Relaxed surfaces of TiW7 (Im-3m)

Miller indices refer to the conventional cell with roughly a = 6.4 Å. A slab's termination, or an adsorbate's site, needn't be the most stable one. Unless it was free, the lattice is the bulk crystal's, which may come from another functional.

A (110) slab with C added as an adsorbate (CTi4W28), relaxed in RPBE with the first 16 atoms held:
33
Lattice="3.6857 5.2124 0 -7.3714 5.2124 0 0 0 21.511" pbc="T T F"
Ti -3.686 2.606 6.107
Ti 1.843 2.606 6.107
W 0 0 6.216
W -0.921 2.606 6.208
W -4.607 5.212 6.208
W -1.843 5.212 6.216
W 0.921 5.212 6.208
W -2.764 7.819 6.208
W -1.843 1.303 8.377
W 0.921 1.303 8.377
W -5.529 3.909 8.377
W -2.764 3.909 8.377
W 0 3.909 8.377
W 2.764 3.909 8.377
W -3.686 6.515 8.377
W -0.921 6.515 8.377
W 1.843 2.606 10.577
Ti -1.843 5.212 10.623
Ti 0 0 10.688
W -3.686 2.606 10.664
W -0.924 2.605 10.676
W -4.608 5.209 10.676
W 0.922 5.215 10.676
W -2.762 7.82 10.676
W -0.124 3.997 12.824
W -3.562 6.428 12.824
W -1.799 1.272 12.866
W 1.095 1.549 12.882
W 2.59 3.664 12.882
W -5.574 3.941 12.866
W -2.806 3.85 12.878
W -0.88 6.575 12.878
C -0.001 0.001 13.392

A (110) slab with C added as an adsorbate (CTi4W28), relaxed in RPBE with the first 16 atoms held:
33
Lattice="3.6857 5.2124 0 -7.3714 5.2124 0 0 0 21.511" pbc="T T F"
W -1.83 1.294 6.206
W 0.929 1.313 6.18
W -5.541 3.918 6.206
W -2.772 3.899 6.18
W -0.013 3.918 6.206
W 2.757 3.899 6.18
W -3.673 6.506 6.206
W -0.914 6.526 6.18
Ti 0 0 8.377
W -3.686 2.606 8.377
W -0.921 2.606 8.377
W 1.843 2.606 8.377
W -4.607 5.212 8.377
Ti -1.843 5.212 8.377
W 0.921 5.212 8.377
W -2.764 7.819 8.377
W -1.852 1.31 10.599
W 0.019 3.896 10.631
W -5.515 3.899 10.661
W -2.763 3.919 10.668
W -6.45 6.508 10.658
W -3.7 6.525 10.666
W -0.93 6.511 10.668
W -4.6 9.124 10.658
W -0.918 2.575 12.829
W -7.338 5.189 12.821
W -4.615 5.238 12.85
W 0.952 5.219 12.829
W -2.791 7.818 12.85
Ti -3.717 2.628 12.908
W -1.881 5.24 12.865
Ti 1.828 2.616 12.976
C -0.28 4.107 13.957

A (110) slab with O added as an adsorbate (OTi4W28), relaxed in RPBE with the first 16 atoms held:
33
Lattice="3.6857 5.2124 0 -7.3714 5.2124 0 0 0 21.511" pbc="T T F"
W -1.83 1.294 6.206
W 0.929 1.313 6.18
W -5.541 3.918 6.206
W -2.772 3.899 6.18
W -0.013 3.918 6.206
W 2.757 3.899 6.18
W -3.673 6.506 6.206
W -0.914 6.526 6.18
Ti 0 0 8.377
W -3.686 2.606 8.377
W -0.921 2.606 8.377
W 1.843 2.606 8.377
W -4.607 5.212 8.377
Ti -1.843 5.212 8.377
W 0.921 5.212 8.377
W -2.764 7.819 8.377
W -2.763 3.918 10.648
W 0.026 3.891 10.643
W -3.707 6.531 10.647
W -0.929 6.511 10.648
W -1.861 1.316 10.664
W 0.917 1.303 10.655
W -5.512 3.898 10.653
W 2.763 3.914 10.655
W -7.293 5.157 12.791
W -4.613 5.232 12.832
W -1.862 5.226 12.767
W -2.785 7.818 12.832
W -0.94 2.605 12.868
W 0.916 5.23 12.868
Ti -5.526 7.817 12.928
Ti -3.745 2.648 12.952
O -2.361 1.67 14.032

A (110) slab with O added as an adsorbate (OTi4W28), relaxed in RPBE with the first 16 atoms held:
33
Lattice="3.6857 5.2124 0 -7.3714 5.2124 0 0 0 21.511" pbc="T T F"
W -1.83 1.294 6.206
W 0.929 1.313 6.18
W -5.541 3.918 6.206
W -2.772 3.899 6.18
W -0.013 3.918 6.206
W 2.757 3.899 6.18
W -3.673 6.506 6.206
W -0.914 6.526 6.18
Ti 0 0 8.377
W -3.686 2.606 8.377
W -0.921 2.606 8.377
W 1.843 2.606 8.377
W -4.607 5.212 8.377
Ti -1.843 5.212 8.377
W 0.921 5.212 8.377
W -2.764 7.819 8.377
W 0.926 1.309 10.612
W 2.775 3.924 10.645
W -2.762 3.912 10.651
W 0.017 3.898 10.665
W -3.703 6.528 10.665
W -0.924 6.512 10.659
W 1.83 6.521 10.668
W -1.833 9.112 10.668
W 0.016 0.023 12.843
W -0.937 2.588 12.811
W -4.619 5.191 12.811
W -1.828 5.233 12.803
Ti 1.82 2.575 12.919
W 0.886 5.19 12.852
W -2.774 7.778 12.852
Ti -0.02 7.791 12.918
O 2.766 3.911 14.019
